Relaxed structures: amorphous La68Si17Hf15 oxynitride with 9% N

A learned potential made each cell by melting and quenching, and DFT then relaxed it at 0 K.

A cell of the glass, with its volume free (Hf6La26N6O56Si7), relaxed in r2SCAN+rVV10:
101
Lattice="11.7508 0 0 0 11.7508 0 0 0 11.7508" pbc="T T T"
Si 11.285 10.007 0.032
O 3.639 2.362 0.075
O 6.11 8.46 0.059
O 5.063 10.864 0.172
O 11.184 4.169 0.259
O 8.878 2.593 0.403
O 8.725 5.199 0.378
O 3.51 8.601 0.406
O 5.719 5.486 0.526
O 0.76 10.968 0.452
Hf 1.339 4.726 0.982
O 0.748 6.587 1.202
O 10.233 9.892 1.29
La 10.322 7.187 1.481
La 7.002 3.854 1.662
O 7.594 11.091 1.798
O 5.628 1.953 1.872
O 1.624 2.98 2.086
O 2.98 5.403 2.066
La 4.683 6.958 2.093
Hf 3.547 2.174 2.155
La 5.417 10.807 2.631
N 3.058 0.313 2.778
La 1.328 10.177 2.845
O 10.118 1.488 3.161
O 10.895 5.264 3.237
O 11.674 8.301 3.205
La 9.299 10.978 3.276
O 6.089 5.244 3.354
O 2.917 8.567 3.438
O 6.256 8.646 3.387
O 8.826 7.7 3.516
La 1.451 6.564 3.601
O 7.973 3.163 3.739
La 0.319 2.98 4.006
O 3.874 2.647 4.116
Si 9.101 2.099 4.252
Si 7.47 8.183 4.397
La 9.136 5.396 4.624
O 11.468 10.8 4.557
O 5.217 11.742 4.684
Hf 3.229 0.697 4.872
Si 5.719 5.729 4.884
O 4.191 6.323 4.853
O 8.349 0.858 5
La 6.119 2.09 5.116
O 1.227 4.816 5.235
O 9.959 3.044 5.272
N 6.99 6.781 5.302
La 10.679 8.629 5.326
O 1.507 1.668 5.552
N 8.051 9.249 5.632
La 3.327 8.41 5.837
O 5.712 4.459 5.942
O 1.103 7.566 5.875
O 2.641 10.761 5.851
La 3.177 3.825 6.334
O 10.25 6.521 6.29
O 4.175 1.534 6.55
Hf 0.448 5.891 6.939
La 0.508 11.637 6.969
Hf 7.154 7.866 7.217
O 7.143 2.557 7.253
O 11.206 4.178 7.429
N 5.25 8.512 7.392
O 10.658 9.884 7.396
La 8.54 10.918 7.536
La 9.428 2.952 7.629
O 1.958 4.94 7.866
La 4.216 11.308 7.894
O 10.21 0.902 8.113
Hf 6.29 4.162 8.074
O 7.232 5.975 8.178
O 4.405 3.989 8.359
O 2.817 8.104 8.366
O 2.095 11.45 8.648
N 8.063 8.954 8.697
Si 4.395 8.091 8.78
O 0.118 6.609 8.909
La 10.316 8.288 9.206
La 0.484 4.037 9.535
O 4.528 0.827 9.662
O 4.724 6.813 9.741
O 4.532 9.44 9.813
O 9.741 3.657 9.963
O 6.555 3.774 10.046
O 7.889 0.196 10.112
O 0.567 1.789 10.215
La 1.908 7.372 10.528
O 10.369 10.531 10.528
La 10.138 1.111 10.572
La 4.227 4.404 10.649
La 7.155 6.489 10.634
La 2.365 0.555 10.812
N 2.052 5.083 10.934
La 6.094 1.316 11.096
O 8.987 7.839 11.262
O 0.008 8.544 11.287
Si 4.765 9.33 11.439
La 8.003 9.958 11.46
Si 9.619 3.943 11.594

A cell of the glass, with its volume free (Hf6La27N5O57Si6), relaxed in r2SCAN+rVV10:
101
Lattice="11.5967 0 0 0 11.5967 0 0 0 11.5967" pbc="T T T"
O 8.575 3.532 0.18
La 9.779 7.221 0.225
O 3.645 8.927 0.211
O 2.112 0.198 0.342
O 7.877 0.118 0.43
Hf 0.874 4.327 0.623
La 0.84 9.841 0.66
La 10.434 1.505 0.861
O 7.729 5.849 1.019
La 6.129 7.669 0.95
La 4.348 11.247 0.996
O 4.557 5.997 1.328
La 4.443 3.66 1.437
O 10.587 5.022 1.659
O 0.594 2.71 1.988
O 0.326 8.038 2.144
O 1.92 5.272 2.161
La 2.993 7.385 2.163
O 8.662 8.243 2.187
O 5.946 9.767 2.189
O 11.287 11.268 2.164
La 8.125 10.761 2.505
O 3.953 1.386 2.58
O 6.318 3.12 2.631
La 8.383 4.106 2.72
O 2.753 10.1 2.694
O 9.045 1.655 2.815
La 1.694 1.119 3.107
La 0.04 5.937 3.401
O 7.577 6.198 3.735
Si 8.414 7.572 3.661
O 4.858 7.674 3.651
La 11.18 9.462 4.172
Si 2.612 9.82 4.295
O 6.665 11.174 4.303
La 5.526 1.601 4.357
O 9.875 7.32 4.35
Hf 5.673 9.342 4.387
O 2.125 8.282 4.51
O 7.706 8.771 4.506
Hf 9.789 1.552 4.648
O 9.557 11.06 4.635
O 9.749 3.621 4.766
O 1.449 10.838 4.824
O 0.188 1.63 5.138
O 3.934 10.312 5.115
O 3.275 2.01 5.333
La 5.7 6.157 5.427
O 5.704 3.671 5.546
O 0.465 5.837 5.686
O 8.24 1.493 5.896
La 0.142 3.694 6.403
N 5.714 8.653 6.397
O 11.316 8.814 6.367
La 7.991 10.76 6.425
O 5.596 0.227 6.721
La 1.933 0.671 6.745
Hf 3.992 3.403 6.725
La 2.137 7.097 6.734
La 9.83 6.92 6.78
O 7.436 6.02 6.949
La 7.819 3.578 6.973
N 3.878 5.402 6.951
Hf 4.493 9.948 7.408
O 10 4.753 7.499
O 2.163 2.818 7.711
O 10.747 2.211 7.951
O 8.683 8.782 8.044
N 2.691 9.136 7.973
O 9.876 11.228 8.021
Si 5.314 0.995 8.17
N 5.161 2.686 8.281
O 3.804 0.304 8.449
O 0.142 7.049 8.45
La 0.051 9.477 8.511
La 6.852 7.554 8.692
Si 10.671 0.84 8.776
O 0.639 0.278 8.917
O 6.551 0.32 9.052
O 8.092 3.09 9.08
O 5.169 9.352 9.182
O 2.502 6.436 9.331
La 4.229 4.841 9.628
La 10.142 3.942 9.667
Si 0.961 6.763 9.85
Hf 3.519 8.313 9.878
O 5.001 6.929 10.127
La 8.46 10.394 10.12
O 9.892 0.986 10.198
La 2.402 1.734 10.223
O 8.45 5.725 10.168
O 1.361 8.289 10.424
La 6.914 1.967 10.692
N 0.137 5.779 10.884
O 7.681 8.383 10.945
O 10.469 9.416 10.887
O 0.239 2.815 10.962
O 6.165 4.331 11.049
O 2.71 3.928 11.27
Si 7.681 4.867 11.322
O 4.615 1.707 11.381

A cell of the glass, with its volume free (Hf6La26N6O56Si7), relaxed in r2SCAN+rVV10:
101
Lattice="11.6103 0 0 0 11.6103 0 0 0 11.6103" pbc="T T T"
N 8.089 6.655 0.001
O 7.597 1.226 0.343
La 2.135 1.954 0.27
La 1.888 5.446 0.37
Si 8.117 11.26 0.42
La 4.599 11.211 0.545
La 1.599 9.305 0.663
O 6.127 4.224 0.82
O 10.372 8.079 1.049
O 3.942 8.968 1.106
O 11.609 1.257 1.603
O 10.188 4.301 1.557
N 2.412 11.579 1.662
O 5.729 6.834 1.851
O 8.477 10.824 1.932
O 4.267 2.293 2.044
Si 5.675 5.232 2.005
La 8.95 6.176 2.043
O 1.968 3.558 2.111
O 1.54 7.002 2.237
O 4.053 4.957 2.262
La 6.778 2.279 2.378
Si 0.952 0.219 2.529
O 0.403 10.281 2.587
O 5.457 11.463 2.608
Si 3.458 3.5 2.774
La 10.041 9.263 3.018
O 6.666 4.779 3.241
O 8.931 2.409 3.28
La 11.28 3.142 3.274
La 3.733 7.985 3.334
Si 0.794 6.557 3.644
O 8.133 7.957 3.559
O 10.799 6.824 3.656
La 6.967 10.364 3.785
La 3.637 0.545 3.994
N 1.148 0.906 4.106
O 0.961 5.012 4.143
O 3.616 3.208 4.366
O 6.666 1.374 4.503
O 5.639 8.709 4.584
O 3.176 9.867 4.75
O 4.328 6.257 4.75
O 1.539 7.41 4.83
O 9.009 11.198 4.833
La 6.615 6.581 4.914
Hf 8.757 1.571 5.072
O 10.589 9.134 5.385
N 10.547 2.424 5.664
La 2.772 5.024 5.832
La 1.176 9.572 5.936
Hf 0.692 1.551 6.006
La 10.416 6.705 6.177
O 4.206 0.43 6.358
La 5.611 2.404 6.449
Hf 9.02 9.921 6.438
La 4.813 9.566 6.555
O 7.871 2.256 6.739
O 7.915 5.525 6.666
O 8.459 8.027 6.691
O 7.036 10.438 6.663
O 1.943 2.787 6.943
O 0.678 11.568 7.186
O 5.419 7.268 7.438
O 11.121 4.926 7.452
O 4.58 4.357 7.554
O 0.094 8.017 7.573
La 9.189 3.74 7.871
O 2.359 6.086 7.971
O 2.682 9.376 8.018
Hf 7.323 7.017 8.09
O 9.462 10.783 8.108
La 3.373 0.717 8.615
O 5.788 1.519 8.613
Hf 4.294 5.946 8.815
La 0.991 3.895 8.911
Hf 1.405 7.626 8.994
La 7.234 11.069 9.028
O 4.973 10.091 9.079
O 8.897 6.084 9.165
O 10.468 2.342 9.328
O 7.568 8.61 9.344
La 11.295 11.56 9.339
Si 3.547 9.352 9.462
O 1.486 1.461 9.66
N 6.263 5.84 9.69
N 3.49 7.739 9.966
O 0.429 9.213 10.171
La 5.606 3.251 10.294
O 3.486 4.646 10.28
O 0.581 6.419 10.305
O 8.139 3.931 10.394
Si 7.84 5.554 10.38
O 2.869 10.486 10.436
La 9.852 8.077 10.497
O 4.154 1.508 10.769
O 9.306 11.115 10.912
O 0.613 3.693 11.238
La 5.988 7.929 11.345
O 6.844 10.33 11.497
La 9.952 2.699 11.559

A cell of the glass, with its volume free (Hf5La27N5O57Si7), relaxed in r2SCAN+rVV10:
101
Lattice="11.6366 0 0 0 11.6366 0 0 0 11.6366" pbc="T T T"
O 2.674 2.609 0.057
La 6.477 0.959 0.184
O 10.819 1.834 0.291
O 10.017 10.593 0.294
La 4.507 3.958 0.678
La 9.159 3.492 0.848
La 1.295 5.994 0.806
O 6.16 9.881 0.82
Hf 8.266 9.742 0.85
O 6.906 6.336 1.068
La 4.697 7.605 1.133
O 6.814 3.177 1.363
La 2.828 0.626 1.531
O 1.217 10.568 1.506
La 10.881 0.224 2.021
O 5.025 1.115 2.002
O 2.506 7.542 2.095
O 8.078 11.546 2.104
O 4.861 5.495 2.589
O 8.202 8.808 2.729
O 1.65 4.762 2.791
O 1.149 1.567 2.909
N 9.563 2.304 2.861
O 10.771 9.414 3.106
O 5.395 8.219 3.197
La 5.718 2.864 3.425
La 5.64 10.567 3.354
La 1.471 9.184 3.536
O 3.323 10.891 3.581
La 6.946 6.691 3.651
Si 9.341 9.224 3.866
Hf 8.415 0.791 4.042
Hf 1.53 3.096 4.007
La 3.15 6.08 4.094
Si 9.776 3.293 4.182
O 8.875 4.717 4.241
O 3.545 3.298 4.275
N 6.521 0.97 4.621
O 11.287 3.823 4.633
O 1.003 7.172 4.847
N 9.068 10.656 4.771
O 9.32 7.946 4.92
O 6.167 4.591 5.178
O 3.479 8.143 5.419
N 9.152 2.377 5.515
La 10.769 6.178 5.592
La 2.793 0.133 5.765
O 1.523 2.105 5.779
O 1.045 9.986 5.776
O 6.106 7.656 5.862
O 5.017 10.18 6.005
Hf 7.813 3.895 6.063
Si 4.809 8.574 6.264
O 2.478 5.161 6.396
La 4.405 3.698 6.749
La 10.37 9.823 6.726
La 11.185 2.499 6.961
La 6.402 0.3 7.065
O 4.287 1.451 7.094
La 1.778 8.188 7.096
O 8.552 5.266 7.241
O 6.784 2.788 7.358
O 11.177 7.583 7.362
O 11.527 0.233 7.555
O 0.117 4.84 7.673
Si 1.729 4.892 7.829
La 6.996 7.008 7.917
O 4.393 8.131 7.862
O 2.529 11.118 8.092
O 8.765 11.115 8.111
O 6.691 9.524 8.204
O 2.274 3.503 8.512
N 5.326 5.317 8.536
Si 0.981 11.229 8.568
O 8.992 8.536 8.731
O 2.143 6.19 8.779
O 0.448 9.709 8.861
Si 8.092 9.872 8.935
O 10.523 2.537 9.11
O 5.659 0.342 9.344
La 7.099 3.7 9.446
La 3.589 1.385 9.513
Hf 4.038 6.578 9.484
La 10.494 6.795 9.653
O 0.946 0.452 9.964
La 9.897 0.547 10.091
La 5.164 9.845 10.088
O 8.163 5.728 10.295
O 6.119 7.422 10.432
O 7.825 10.426 10.452
O 5.334 2.754 10.558
La 0.615 3.036 10.551
O 3.43 8.334 10.566
O 8.23 2.075 10.815
O 0.303 7.602 11.133
La 1.463 9.591 11.106
O 3.543 11.242 11.144
O 3.58 5.77 11.312
Si 7.458 6.845 11.275
O 11.087 4.869 11.416
O 8.611 7.962 11.524

A cell of the glass, with its volume free (Hf6La26N6O54Si6), relaxed in r2SCAN+rVV10:
98
Lattice="11.5271 0 0 0 11.5271 0 0 0 11.5271" pbc="T T T"
O 1.634 1.026 0.089
La 4.429 4.341 0.131
Si 6.922 7.022 0.15
Si 1.842 2.615 0.253
Hf 9.407 9.345 0.282
O 11.421 10.04 0.403
O 0.43 3.388 0.463
Hf 7.703 3.797 0.807
La 10.778 1.009 0.913
O 2.324 5.614 0.906
Hf 9.778 6.142 1.124
La 7.146 0.55 1.294
N 5.901 2.926 1.448
La 1.014 7.939 1.352
La 4.502 8.668 1.433
O 2.841 2.837 1.539
La 3.522 0.46 1.736
O 6.405 7.291 1.678
O 9.181 10.909 1.691
O 8.906 2.446 1.765
O 10.163 8.064 1.932
O 2.459 9.897 1.854
O 5.465 10.649 2.136
O 8.279 5.194 2.221
O 11.101 5.466 2.626
O 0.647 0.591 3.014
La 1.827 4.669 3.028
O 1.725 7.576 3.513
O 7.232 0.674 3.748
La 9.646 3.732 3.697
La 5.552 2.924 3.847
La 6.908 6.66 3.882
O 4.809 8.263 3.924
La 9.275 10.513 3.923
O 4.072 4.845 3.977
O 3.622 0.167 4.112
La 1.834 10.044 4.051
Si 0.212 1.343 4.403
O 0.554 2.959 4.368
O 7.921 8.677 4.392
O 10.09 1.307 4.493
La 5.72 10.464 4.599
La 11.066 7.195 4.677
O 9.266 5.799 4.777
O 11.208 9.586 4.766
N 7.282 3.831 5.219
La 3.458 6.823 5.331
O 1.245 5.648 5.421
O 0.966 0.564 5.626
O 5.369 1.653 5.919
La 8.072 1.455 6.052
O 7.637 10.634 6.149
O 2.295 8.929 6.21
N 7.022 6.789 6.333
La 3.22 0.825 6.417
Hf 8.365 5.114 6.434
Hf 8.031 8.575 6.532
O 9.9 3.696 6.735
La 0.793 3.995 6.841
N 9.949 8.027 6.922
O 4.519 10.265 6.866
O 2.854 2.971 6.976
O 4.415 5.768 7.138
La 5.038 3.665 7.176
La 11.459 9.986 7.175
O 9.959 0.122 7.332
Si 3.211 9.476 7.465
O 2.265 10.714 8.113
O 7.463 2.468 8.165
O 7.224 8.777 8.393
O 8.288 5.409 8.494
La 6.065 6.702 8.534
N 3.747 8.369 8.611
O 1.021 8.208 9.018
O 0.005 4.768 9.054
La 8.664 11.238 9.126
La 10.041 7.138 9.179
La 9.565 3.384 9.328
O 6.145 0.683 9.501
Si 6.552 2.235 9.52
Si 2.49 7.644 9.52
O 5.342 3.319 9.554
O 2.58 6.021 9.642
La 5.508 9.995 9.662
O 9.956 9.439 9.814
O 10.079 1.175 10.294
O 2.493 3.394 10.519
La 1.734 10.419 10.521
O 7.622 2.468 10.725
Hf 1.147 5.084 10.713
O 5.773 7.853 10.82
O 2.609 8.23 11.082
O 7.681 10.337 11.18
O 3.983 10.729 11.236
O 9.361 4.614 11.326
O 6.574 5.419 11.349
O 11.363 6.504 11.321
N 8.538 7.414 11.407

A cell of the glass, with its volume free (Hf6La25N5O54Si6), relaxed in r2SCAN+rVV10:
96
Lattice="11.3747 0 0 0 11.3747 0 0 0 11.3747" pbc="T T T"
La 10.313 8.938 0.018
O 3.253 1.387 0.256
O 8.785 0.614 0.402
O 6.609 7.031 0.721
La 5.373 1.438 0.774
O 0.243 10.803 0.823
La 8.881 3.306 0.971
La 0.931 5.933 1.136
O 2.549 4.139 1.208
O 10.884 2.026 1.432
La 4.779 5.243 1.54
O 3.61 7.495 1.584
O 0.546 8.105 1.76
O 8.964 8.882 1.76
La 6.59 9.498 1.762
La 2.206 9.812 1.943
N 10.227 4.975 1.985
La 1.748 2.195 2.078
O 4.764 10.961 2.323
N 6.923 4.421 2.355
La 8.327 6.507 2.446
La 9.626 0.09 2.723
O 5.638 2.122 3.139
O 7.563 10.898 3.28
O 8.445 2.398 3.381
Si 6.925 3.166 3.48
O 6.543 8.051 3.582
O 0.215 10.289 3.648
N 2.489 0.458 3.664
O 1.138 5.906 3.845
O 3.781 5.264 3.911
La 10.628 4.123 4.031
La 4.253 7.773 3.965
Hf 4.562 0.559 4.209
O 1.705 3.459 4.151
O 11.3 1.412 4.296
La 0.054 7.988 4.305
Si 0.991 0.14 4.414
Si 2.277 4.947 4.497
O 9.571 6.382 4.479
O 2.25 8.539 4.724
O 6.862 3.562 5.068
O 4.637 10.124 5.137
La 7.135 9.872 5.333
O 6.41 0.713 5.718
O 3.999 1.983 5.693
La 8.604 1.74 5.843
O 9.232 10.847 5.793
La 4.981 4.529 6.031
O 1.23 11.165 6.005
O 2.373 4.952 6.134
O 4.749 7.012 6.117
O 9.86 3.973 6.356
La 1.762 2.255 6.507
La 9.014 6.343 6.681
O 11.131 7.797 6.783
La 2.92 9.451 6.787
O 7.533 8.137 6.875
O 10.731 1.525 7.374
O 6.755 5.548 7.39
La 10.801 10.445 7.494
La 5.275 1.369 7.63
Hf 5.914 7.385 7.622
O 8.055 2.378 8.122
La 1.18 6.202 8.095
O 5.175 9.335 8.136
Hf 10.341 3.271 8.237
O 4.742 3.619 8.198
O 2.898 7.629 8.227
O 3.026 1.355 8.313
O 0.908 3.763 8.305
O 1.573 10.322 8.643
O 9.891 5.361 8.702
O 7.074 11.089 8.713
Si 5.863 10.189 9.377
La 6.619 4.264 9.466
O 5.795 6.771 9.637
Hf 8.301 1.015 9.696
O 9.976 11.037 9.674
O 4.767 11.353 9.781
Hf 2.614 0.112 9.915
N 8.478 7.556 9.957
O 9.836 2.477 10.081
La 2.861 3.51 10.087
Si 9.422 6.162 10.09
O 1.185 1.55 10.287
O 2.27 5.813 10.256
La 3.615 7.795 10.447
O 6.935 2.132 10.586
Si 6.913 7.638 10.593
O 10.867 6.665 10.685
N 6.248 9.211 10.66
O 8.512 5.044 10.849
Hf 10.902 0.921 11.09
O 4.954 3.879 11.12
O 2.784 9.812 11.101
